Relaxed structures from a DFT study of interstitial O at the intrinsic stacking fault on (111) in Ir (Fm-3m)

They can include metastable forms and reference structures, such as a clean host or a free molecule. Learned potentials proposed many of the starting structures, and made any amorphous part.

A guest at one site (Ir132O), relaxed in r2SCAN:
133
Lattice="8.1569 -4.7094 0 0 9.4187 0 0 0 24.4309" pbc="T T T"
Ir 4.079 -2.355 0.002
Ir 6.797 -2.355 0.002
Ir 0 0 0.003
Ir 2.719 0.001 0.006
Ir 5.438 0 0.003
Ir 1.361 2.354 0.006
Ir 4.077 2.354 0.006
Ir 6.798 2.355 0.002
Ir 0 4.709 0.002
Ir 2.719 4.709 0.003
Ir 5.438 4.709 0.002
Ir 1.36 7.063 0.002
Ir 5.438 -3.14 2.215
Ir 1.36 -0.785 2.216
Ir 4.078 -0.785 2.216
Ir 6.797 -0.785 2.216
Ir 0 1.57 2.216
Ir 2.719 1.57 2.218
Ir 5.438 1.57 2.216
Ir 1.359 3.924 2.216
Ir 4.079 3.924 2.216
Ir 6.798 3.925 2.216
Ir 0 6.279 2.215
Ir 2.719 6.278 2.216
Ir 6.799 -3.923 4.427
Ir 2.719 -1.569 4.428
Ir 5.436 -1.569 4.427
Ir 1.359 0.784 4.43
Ir 4.079 0.784 4.43
Ir 6.796 0.786 4.427
Ir 0.001 3.139 4.428
Ir 2.719 3.14 4.43
Ir 5.438 3.139 4.428
Ir 1.359 5.492 4.427
Ir 4.079 5.492 4.427
Ir 0.002 7.849 4.427
Ir 6.794 -2.353 6.643
Ir 2.719 -0.003 6.646
Ir 5.441 -0.002 6.646
Ir 8.154 0.002 6.643
Ir 1.358 2.356 6.646
Ir 4.081 2.356 6.646
Ir 6.801 2.356 6.643
Ir 2.719 4.712 6.646
Ir 5.442 4.711 6.643
Ir 8.154 4.708 6.646
Ir 1.36 7.06 6.643
Ir 4.079 7.06 6.643
Ir 8.151 -3.137 8.846
Ir 4.079 -0.792 8.846
Ir 5.444 1.573 8.846
Ir 1.354 3.928 8.846
Ir 4.084 3.928 8.846
Ir 1.359 8.627 8.846
Ir 5.438 -3.14 8.853
Ir 6.801 -0.787 8.862
Ir 2.719 1.57 8.851
Ir 6.794 3.922 8.862
Ir 0 6.279 8.853
Ir 2.719 6.283 8.862
Ir 1.299 0.749 11.013
Ir 4.14 0.749 11.013
Ir 2.719 3.21 11.013
Ir 6.788 -3.915 11.074
Ir 2.719 -1.563 11.081
Ir 5.435 -1.583 11.074
Ir 6.808 0.794 11.074
Ir 0.006 3.136 11.081
Ir 5.432 3.136 11.081
Ir 1.347 5.498 11.074
Ir 4.092 5.498 11.074
Ir 0.003 7.835 11.074
Ir 2.719 1.57 12.99
Ir 5.438 -3.14 13.338
Ir 1.361 -0.775 13.327
Ir 4.077 -0.775 13.327
Ir 6.805 -0.79 13.334
Ir 0.01 1.566 13.327
Ir 5.429 1.566 13.327
Ir 1.368 3.918 13.327
Ir 4.071 3.918 13.327
Ir 6.79 3.92 13.334
Ir 0 6.279 13.338
Ir 2.719 6.288 13.334
O 2.719 1.57 14.941
Ir 2.719 -1.553 15.556
Ir 5.466 -1.61 15.564
Ir 1.142 0.659 15.637
Ir 4.297 0.659 15.637
Ir 6.846 0.781 15.564
Ir 0.015 3.131 15.556
Ir 5.424 3.131 15.556
Ir 8.13 3.1 15.564
Ir 2.719 3.391 15.637
Ir 1.339 5.538 15.564
Ir 4.099 5.538 15.564
Ir 6.749 5.49 15.564
Ir 6.804 -2.355 17.787
Ir 4.076 -2.349 17.787
Ir 2.719 0.002 17.776
Ir 5.468 -0.017 17.824
Ir 1.362 2.353 17.776
Ir 4.077 2.353 17.776
Ir 6.791 2.354 17.787
Ir 0.004 4.704 17.787
Ir 2.719 4.744 17.824
Ir 5.434 4.704 17.787
Ir 8.127 4.692 17.824
Ir 1.363 7.07 17.787
Ir 5.438 -3.14 20.003
Ir 8.154 -3.141 20.008
Ir 4.082 -0.787 20.008
Ir 6.807 -0.79 20.018
Ir 2.719 1.57 19.997
Ir 5.441 1.568 20.008
Ir 1.36 3.928 20.008
Ir 4.079 3.928 20.008
Ir 6.789 3.919 20.018
Ir 0 6.279 20.003
Ir 2.719 6.289 20.018
Ir 1.357 8.632 20.008
Ir 6.798 -3.924 22.219
Ir 2.719 -1.562 22.226
Ir 5.438 -1.57 22.219
Ir 1.361 0.785 22.221
Ir 4.077 0.785 22.221
Ir 6.797 0.785 22.219
Ir 0.007 3.136 22.226
Ir 2.719 3.138 22.221
Ir 5.432 3.136 22.226
Ir 1.36 5.493 22.219
Ir 4.079 5.493 22.219
Ir 0.001 7.849 22.219

A guest at one site (Ir132O), relaxed in r2SCAN:
133
Lattice="8.1569 -4.7094 0 0 9.4187 0 0 0 24.4309" pbc="T T T"
Ir 5.437 -3.139 2.206
Ir 8.155 -3.139 2.207
Ir 4.078 -0.784 2.205
Ir 6.797 -0.784 2.206
Ir 2.721 1.571 2.207
Ir 5.44 1.57 2.206
Ir 1.36 3.923 2.205
Ir 4.08 3.925 2.206
Ir 6.799 3.925 2.205
Ir 0 6.278 2.206
Ir 2.719 6.278 2.206
Ir 1.36 8.632 2.207
Ir 6.796 -3.924 4.419
Ir 5.432 -1.566 4.411
Ir 8.156 -1.569 4.419
Ir 1.36 0.785 4.416
Ir 4.08 0.786 4.419
Ir 6.798 0.785 4.421
Ir 2.721 3.14 4.419
Ir 5.445 3.143 4.411
Ir 1.36 5.487 4.411
Ir 4.079 5.494 4.421
Ir 0 7.847 4.419
Ir 2.719 7.847 4.419
Ir 4.08 -2.355 6.639
Ir 6.784 -2.347 6.618
Ir 2.724 -0.003 6.629
Ir 5.439 -0.001 6.639
Ir 1.36 2.36 6.629
Ir 4.092 2.362 6.618
Ir 6.796 2.354 6.639
Ir 0.001 4.711 6.639
Ir 2.719 4.711 6.639
Ir 5.437 4.708 6.639
Ir 8.153 4.707 6.629
Ir 1.36 7.048 6.618
Ir 8.121 -3.119 8.793
Ir 2.756 1.591 8.793
Ir 1.36 8.592 8.793
Ir 4.076 -0.783 8.854
Ir 6.798 -0.78 8.851
Ir 5.442 1.567 8.851
Ir 8.153 1.568 8.851
Ir 1.36 3.921 8.854
Ir 4.078 3.929 8.851
Ir 6.801 3.926 8.854
Ir 2.723 6.277 8.851
Ir 5.435 6.277 8.851
Ir 1.36 0.785 10.777
Ir 6.803 -3.923 11.072
Ir 2.716 -1.566 11.072
Ir 5.432 -1.566 11.077
Ir 4.074 0.786 11.072
Ir 6.798 0.785 11.075
Ir 0.002 3.135 11.072
Ir 2.718 3.135 11.072
Ir 5.445 3.143 11.077
Ir 1.36 5.487 11.077
Ir 4.079 5.494 11.075
Ir 0.004 7.853 11.072
O 1.36 0.785 12.723
Ir 4.057 -0.772 13.339
Ir 6.769 -0.743 13.349
Ir 8.136 1.524 13.349
Ir 5.489 1.574 13.349
Ir 1.36 3.899 13.339
Ir 6.82 3.937 13.339
Ir 4.108 3.966 13.349
Ir 2.741 6.233 13.349
Ir 5.388 6.284 13.349
Ir 7.938 -3.013 13.41
Ir 2.939 1.696 13.41
Ir 1.36 8.38 13.41
Ir 5.43 -1.565 15.572
Ir 8.154 -1.555 15.597
Ir 1.36 0.785 15.593
Ir 4.093 0.78 15.597
Ir 6.798 0.785 15.591
Ir 5.446 3.144 15.572
Ir 8.145 3.129 15.597
Ir 2.722 3.155 15.597
Ir 1.36 5.485 15.572
Ir 4.079 5.494 15.591
Ir 6.783 5.489 15.597
Ir 2.731 7.839 15.597
Ir 4.082 -2.357 17.794
Ir 6.795 -2.353 17.79
Ir 2.722 -0.002 17.778
Ir 5.442 -0.002 17.794
Ir 1.36 2.358 17.778
Ir 4.082 2.356 17.79
Ir 6.794 2.352 17.794
Ir 0 4.713 17.794
Ir 2.72 4.713 17.794
Ir 5.435 4.708 17.794
Ir 8.154 4.708 17.778
Ir 1.36 7.06 17.79
Ir 5.44 -3.141 20.007
Ir 1.36 -0.786 20.001
Ir 4.076 -0.783 20.002
Ir 6.8 -0.786 20.007
Ir 0 1.57 20.001
Ir 2.72 1.57 20.001
Ir 5.436 1.568 20.007
Ir 1.36 3.921 20.002
Ir 4.077 3.924 20.007
Ir 6.801 3.926 20.002
Ir 0 6.281 20.007
Ir 2.72 6.281 20.007
Ir 6.798 -3.925 22.215
Ir 2.72 -1.569 22.215
Ir 5.439 -1.57 22.214
Ir 1.36 0.785 22.212
Ir 4.078 0.784 22.215
Ir 6.798 0.785 22.217
Ir 0.001 3.14 22.215
Ir 2.718 3.14 22.215
Ir 5.437 3.139 22.214
Ir 1.36 5.495 22.214
Ir 4.079 5.494 22.217
Ir 0 7.85 22.215
Ir 4.078 -2.354 24.426
Ir 6.798 -2.355 24.426
Ir 0.001 0 24.426
Ir 2.719 0 24.426
Ir 5.437 0 24.426
Ir 1.36 2.354 24.426
Ir 4.079 2.355 24.426
Ir 6.798 2.355 24.426
Ir 0 4.708 24.426
Ir 2.719 4.708 24.426
Ir 5.439 4.71 24.426
Ir 1.36 7.064 24.426

A guest at one site (Ir132O), relaxed in r2SCAN:
133
Lattice="8.1569 -4.7094 0 0 9.4187 0 0 0 24.4309" pbc="T T T"
Ir 4.079 -2.355 0.002
Ir 6.801 -2.357 0.003
Ir 0.001 0 0.002
Ir 2.719 0 0.002
Ir 5.439 0 0.002
Ir 1.36 2.354 0.002
Ir 4.075 2.353 0.003
Ir 6.797 2.354 0.002
Ir 0 4.71 0.002
Ir 2.72 4.71 0.002
Ir 5.438 4.709 0.002
Ir 1.36 7.068 0.003
Ir 5.438 -3.14 2.214
Ir 4.079 -0.785 2.211
Ir 6.798 -0.785 2.214
Ir -0.001 1.57 2.214
Ir 2.72 1.57 2.214
Ir 5.438 1.569 2.214
Ir 1.36 3.925 2.211
Ir 4.078 3.925 2.214
Ir 6.797 3.924 2.211
Ir 0 6.279 2.214
Ir 2.719 6.279 2.214
Ir 1.36 8.633 2.214
Ir 6.8 -3.925 4.423
Ir 2.718 -1.568 4.423
Ir 5.437 -1.569 4.426
Ir 1.36 0.785 4.426
Ir 4.077 0.785 4.423
Ir 6.798 0.785 4.421
Ir 0.001 3.138 4.423
Ir 2.718 3.138 4.423
Ir 5.44 3.14 4.426
Ir 1.36 5.492 4.426
Ir 4.079 5.494 4.421
Ir 0.001 7.851 4.423
Ir 6.8 -2.356 6.643
Ir 2.721 -0.001 6.641
Ir 5.44 0.002 6.636
Ir 8.154 0 6.636
Ir 1.36 2.357 6.641
Ir 4.077 2.353 6.643
Ir 6.799 2.352 6.636
Ir 2.722 4.71 6.636
Ir 5.436 4.711 6.636
Ir 8.155 4.708 6.641
Ir 1.36 7.066 6.643
Ir 4.078 7.061 6.636
Ir 5.435 -3.138 8.843
Ir 1.36 -0.784 8.849
Ir 4.078 -0.784 8.844
Ir 6.795 -0.783 8.843
Ir 0.001 1.569 8.849
Ir 2.719 1.569 8.849
Ir 5.441 1.571 8.843
Ir 1.36 3.923 8.844
Ir 4.081 3.926 8.843
Ir 6.799 3.925 8.844
Ir 0 6.276 8.843
Ir 2.719 6.276 8.843
Ir 2.74 -1.582 11.032
Ir 4.1 0.773 11.032
Ir 8.136 3.127 11.032
Ir 0 3.164 11.032
Ir 2.72 3.164 11.032
Ir 6.776 5.482 11.032
Ir 5.435 -1.568 11.069
Ir 1.36 0.785 11.057
Ir 6.798 0.785 11.054
Ir 5.442 3.141 11.069
Ir 1.36 5.49 11.069
Ir 4.079 5.494 11.054
Ir 7.94 -3.014 13.228
Ir 2.936 1.695 13.228
Ir 1.36 8.383 13.228
Ir 4.06 -0.774 13.332
Ir 6.77 -0.745 13.329
Ir 8.136 1.526 13.329
Ir 5.487 1.573 13.329
Ir 1.36 3.902 13.332
Ir 6.817 3.935 13.332
Ir 4.106 3.965 13.329
Ir 2.74 6.235 13.329
Ir 5.389 6.283 13.329
O 1.36 0.785 13.926
Ir 6.805 -3.922 15.564
Ir 2.713 -1.565 15.564
Ir 5.43 -1.565 15.558
Ir 4.071 0.788 15.564
Ir 6.798 0.785 15.566
Ir 0.001 3.132 15.564
Ir 2.718 3.132 15.564
Ir 5.446 3.144 15.558
Ir 1.36 5.485 15.558
Ir 4.079 5.494 15.566
Ir 0.006 7.854 15.564
Ir 1.36 0.785 15.86
Ir 6.794 -2.353 17.775
Ir 2.763 -0.025 17.835
Ir 5.444 0.001 17.786
Ir 8.153 0.004 17.786
Ir 6.796 2.348 17.786
Ir 1.36 2.405 17.835
Ir 4.082 2.357 17.775
Ir 2.724 4.714 17.786
Ir 5.432 4.711 17.786
Ir 8.113 4.684 17.835
Ir 1.36 7.06 17.775
Ir 4.08 7.058 17.786
Ir 5.437 -3.137 20.004
Ir 8.154 -3.138 20.011
Ir 4.086 -0.789 20.023
Ir 6.794 -0.785 20.004
Ir 2.722 1.572 20.011
Ir 5.44 1.573 20.004
Ir 1.36 3.933 20.023
Ir 4.082 3.924 20.004
Ir 6.79 3.92 20.023
Ir 0.002 6.276 20.004
Ir 2.717 6.276 20.004
Ir 1.36 8.63 20.011
Ir 2.721 -1.572 22.219
Ir 5.444 -1.573 22.229
Ir 1.36 0.785 22.221
Ir 4.081 0.784 22.219
Ir 6.798 0.785 22.22
Ir -0.001 3.142 22.219
Ir 2.72 3.142 22.219
Ir 5.432 3.136 22.229
Ir 8.155 3.137 22.219
Ir 1.36 5.501 22.229
Ir 4.079 5.494 22.22
Ir 6.795 5.493 22.219

A guest at one site (Ir132O), relaxed in r2SCAN:
133
Lattice="8.1569 -4.7094 0 0 9.4187 0 0 0 24.4309" pbc="T T T"
Ir 4.085 -2.358 0.015
Ir 6.798 -2.353 0.006
Ir 0 0 0.006
Ir 2.721 -0.001 0.006
Ir 5.438 0 0.006
Ir 1.36 2.356 0.006
Ir 4.073 2.351 0.015
Ir 6.796 2.354 0.006
Ir 0 4.717 0.015
Ir 2.719 4.71 0.006
Ir 5.437 4.709 0.006
Ir 1.361 7.064 0.006
Ir 5.441 -3.141 2.222
Ir 1.361 -0.785 2.22
Ir 4.08 -0.785 2.222
Ir 6.797 -0.784 2.222
Ir 0 1.571 2.22
Ir 2.717 1.569 2.222
Ir 5.438 1.569 2.222
Ir 1.36 3.925 2.222
Ir 4.078 3.925 2.222
Ir 6.797 3.924 2.22
Ir 0 6.282 2.222
Ir 2.72 6.279 2.222
Ir 6.798 -3.924 4.432
Ir 2.719 -1.569 4.433
Ir 5.439 -1.569 4.435
Ir 1.36 0.785 4.432
Ir 4.079 0.784 4.435
Ir 6.797 0.786 4.435
Ir 0 3.139 4.433
Ir 2.719 3.14 4.435
Ir 5.439 3.14 4.433
Ir 1.361 5.495 4.435
Ir 4.079 5.494 4.435
Ir 0 7.849 4.432
Ir 4.079 -2.355 6.65
Ir 4.079 2.355 6.65
Ir 0 4.71 6.65
Ir 6.798 -2.355 6.651
Ir 0 0 6.653
Ir 2.719 0 6.651
Ir 5.438 0 6.652
Ir 1.36 2.355 6.651
Ir 6.798 2.355 6.651
Ir 2.719 4.71 6.652
Ir 5.439 4.71 6.651
Ir 1.36 7.064 6.651
Ir 5.439 -3.14 8.857
Ir 1.361 -0.785 8.861
Ir 4.077 -0.785 8.859
Ir 6.799 -0.787 8.859
Ir 0 1.571 8.861
Ir 2.719 1.57 8.857
Ir 5.44 1.572 8.859
Ir 1.359 3.923 8.859
Ir 4.081 3.925 8.859
Ir 6.797 3.924 8.861
Ir 0 6.28 8.857
Ir 2.718 6.281 8.859
Ir 6.799 -3.925 11.07
Ir 2.712 -1.565 11.068
Ir 5.435 -1.564 11.062
Ir 1.359 0.785 11.07
Ir 4.085 0.785 11.062
Ir 6.795 0.779 11.062
Ir 0 3.131 11.068
Ir 2.723 3.145 11.062
Ir 5.446 3.144 11.068
Ir 1.363 5.489 11.062
Ir 4.072 5.495 11.062
Ir 0 7.85 11.07
Ir 5.397 -3.116 13.268
Ir 1.363 -0.786 13.318
Ir 4.075 -0.778 13.313
Ir 6.794 -0.791 13.313
Ir 0 1.573 13.318
Ir 2.76 1.594 13.268
Ir 5.446 1.57 13.313
Ir 1.364 3.918 13.313
Ir 4.083 3.932 13.313
Ir 6.795 3.923 13.318
Ir 0 6.232 13.268
Ir 2.712 6.279 13.313
Ir 6.578 -3.797 15.44
Ir 1.58 0.912 15.44
Ir 0 7.595 15.44
Ir 2.712 -1.565 15.54
Ir 5.41 -1.53 15.543
Ir 6.778 0.74 15.543
Ir 4.128 0.79 15.543
Ir 0 3.131 15.54
Ir 5.446 3.144 15.54
Ir 2.748 3.179 15.543
Ir 1.38 5.45 15.543
Ir 4.03 5.499 15.543
O 0 0 16.121
Ir 6.796 -2.359 17.769
Ir 4.071 -2.35 17.769
Ir 2.716 0.004 17.769
Ir 5.438 0 17.769
Ir 1.362 2.35 17.769
Ir 4.087 2.359 17.769
Ir 6.803 2.356 17.769
Ir 0 4.7 17.769
Ir 2.719 4.71 17.769
Ir 5.441 4.714 17.769
Ir 1.355 7.065 17.769
Ir 0 0 18.058
Ir 5.433 -3.136 19.996
Ir 1.395 -0.805 20.05
Ir 4.081 -0.78 20.001
Ir 6.793 -0.785 20.001
Ir 0 1.61 20.05
Ir 2.724 1.573 19.996
Ir 5.441 1.566 20.001
Ir 1.365 3.925 20.001
Ir 4.076 3.929 20.001
Ir 6.763 3.904 20.05
Ir 0 6.274 19.996
Ir 2.717 6.275 20.001
Ir 6.794 -3.922 22.228
Ir 2.727 -1.574 22.236
Ir 5.435 -1.569 22.219
Ir 1.364 0.787 22.228
Ir 4.081 0.787 22.219
Ir 6.799 0.782 22.219
Ir 0 3.149 22.236
Ir 2.722 3.141 22.219
Ir 5.43 3.135 22.236
Ir 1.359 5.491 22.219
Ir 4.077 5.497 22.219
Ir 0 7.845 22.228

A guest at one site (Ir132O), relaxed in r2SCAN:
133
Lattice="8.1569 -4.7094 0 0 9.4187 0 0 0 24.4309" pbc="T T T"
Ir 6.802 -2.355 0.014
Ir 4.077 -2.35 0.014
Ir 2.719 0.001 0.003
Ir 1.36 2.355 0.003
Ir 4.078 2.355 0.003
Ir 6.793 2.354 0.014
Ir 0.003 4.707 0.014
Ir 5.435 4.707 0.014
Ir 1.361 7.069 0.014
Ir 5.464 -0.015 0.054
Ir 2.719 4.74 0.054
Ir 8.131 4.695 0.054
Ir 5.438 -3.139 2.229
Ir 8.154 -3.141 2.234
Ir 4.082 -0.786 2.234
Ir 6.809 -0.791 2.244
Ir 2.719 1.57 2.22
Ir 5.441 1.568 2.234
Ir 1.36 3.929 2.234
Ir 4.078 3.929 2.234
Ir 6.786 3.918 2.244
Ir 0 6.28 2.229
Ir 2.719 6.293 2.244
Ir 1.356 8.633 2.234
Ir 6.798 -3.923 4.445
Ir 5.437 -1.569 4.445
Ir 1.362 0.786 4.446
Ir 4.077 0.786 4.446
Ir 6.797 0.786 4.445
Ir 2.719 3.138 4.446
Ir 1.36 5.494 4.445
Ir 4.079 5.494 4.445
Ir 0.001 7.85 4.445
Ir 2.719 -1.56 4.453
Ir 0.009 3.135 4.453
Ir 5.43 3.135 4.453
Ir 4.079 -2.354 6.664
Ir 6.798 -2.355 6.664
Ir 0 0 6.663
Ir 2.719 0.002 6.666
Ir 5.438 0 6.663
Ir 1.361 2.355 6.666
Ir 4.078 2.355 6.666
Ir 6.798 2.355 6.664
Ir 0.001 4.71 6.664
Ir 2.719 4.71 6.663
Ir 5.438 4.71 6.664
Ir 1.359 7.065 6.664
Ir 5.438 -3.139 8.872
Ir 1.36 -0.784 8.873
Ir 4.079 -0.784 8.873
Ir 6.797 -0.784 8.872
Ir 0.001 1.57 8.873
Ir 2.719 1.57 8.875
Ir 5.438 1.57 8.873
Ir 1.36 3.925 8.873
Ir 4.078 3.925 8.873
Ir 6.798 3.925 8.872
Ir 0 6.28 8.872
Ir 2.719 6.279 8.872
Ir 6.798 -3.921 11.079
Ir 2.719 -1.57 11.078
Ir 5.436 -1.57 11.079
Ir 1.359 0.785 11.083
Ir 4.079 0.785 11.083
Ir 6.798 0.788 11.079
Ir 0 3.14 11.078
Ir 2.719 3.141 11.083
Ir 5.439 3.14 11.078
Ir 1.358 5.493 11.079
Ir 4.081 5.493 11.079
Ir 0.002 7.848 11.079
Ir 5.438 -3.139 13.321
Ir 8.153 -3.136 13.319
Ir 4.078 -0.789 13.319
Ir 6.79 -0.78 13.308
Ir 2.719 1.57 13.319
Ir 5.442 1.573 13.319
Ir 1.356 3.927 13.319
Ir 4.083 3.927 13.319
Ir 6.805 3.929 13.308
Ir 0 6.28 13.321
Ir 2.719 6.271 13.308
Ir 1.36 8.63 13.319
Ir 5.441 -1.569 15.531
Ir 8.149 -1.565 15.513
Ir 1.356 0.783 15.52
Ir 4.082 0.783 15.52
Ir 6.799 0.783 15.531
Ir 2.719 3.144 15.52
Ir 5.446 3.144 15.513
Ir 8.154 3.14 15.531
Ir 1.362 5.497 15.531
Ir 4.077 5.497 15.531
Ir 6.796 5.492 15.531
Ir 2.719 7.841 15.513
Ir 4.085 -2.355 17.743
Ir 6.794 -2.359 17.743
Ir 2.719 -0.04 17.696
Ir 5.442 -0.002 17.749
Ir 1.325 2.375 17.696
Ir 4.114 2.375 17.696
Ir 6.801 2.351 17.743
Ir 0.002 4.715 17.743
Ir 2.719 4.715 17.749
Ir 5.436 4.715 17.743
Ir 8.153 4.707 17.749
Ir 1.354 7.064 17.743
Ir 2.719 1.57 19.692
Ir 5.438 -3.139 19.98
Ir 1.357 -0.779 19.974
Ir 4.081 -0.779 19.974
Ir 6.806 -0.789 19.976
Ir 0.004 1.566 19.974
Ir 5.435 1.566 19.974
Ir 1.365 3.924 19.974
Ir 4.073 3.924 19.974
Ir 6.79 3.92 19.976
Ir 0 6.28 19.98
Ir 2.719 6.289 19.976
O 2.719 1.57 21.634
Ir 2.719 -1.56 22.209
Ir 5.464 -1.61 22.21
Ir 6.846 0.784 22.21
Ir 0.009 3.135 22.209
Ir 5.43 3.135 22.209
Ir 8.131 3.099 22.21
Ir 1.337 5.538 22.21
Ir 4.101 5.538 22.21
Ir 6.749 5.493 22.21
Ir 1.137 0.657 22.299
Ir 4.301 0.657 22.299
Ir 2.719 3.397 22.299
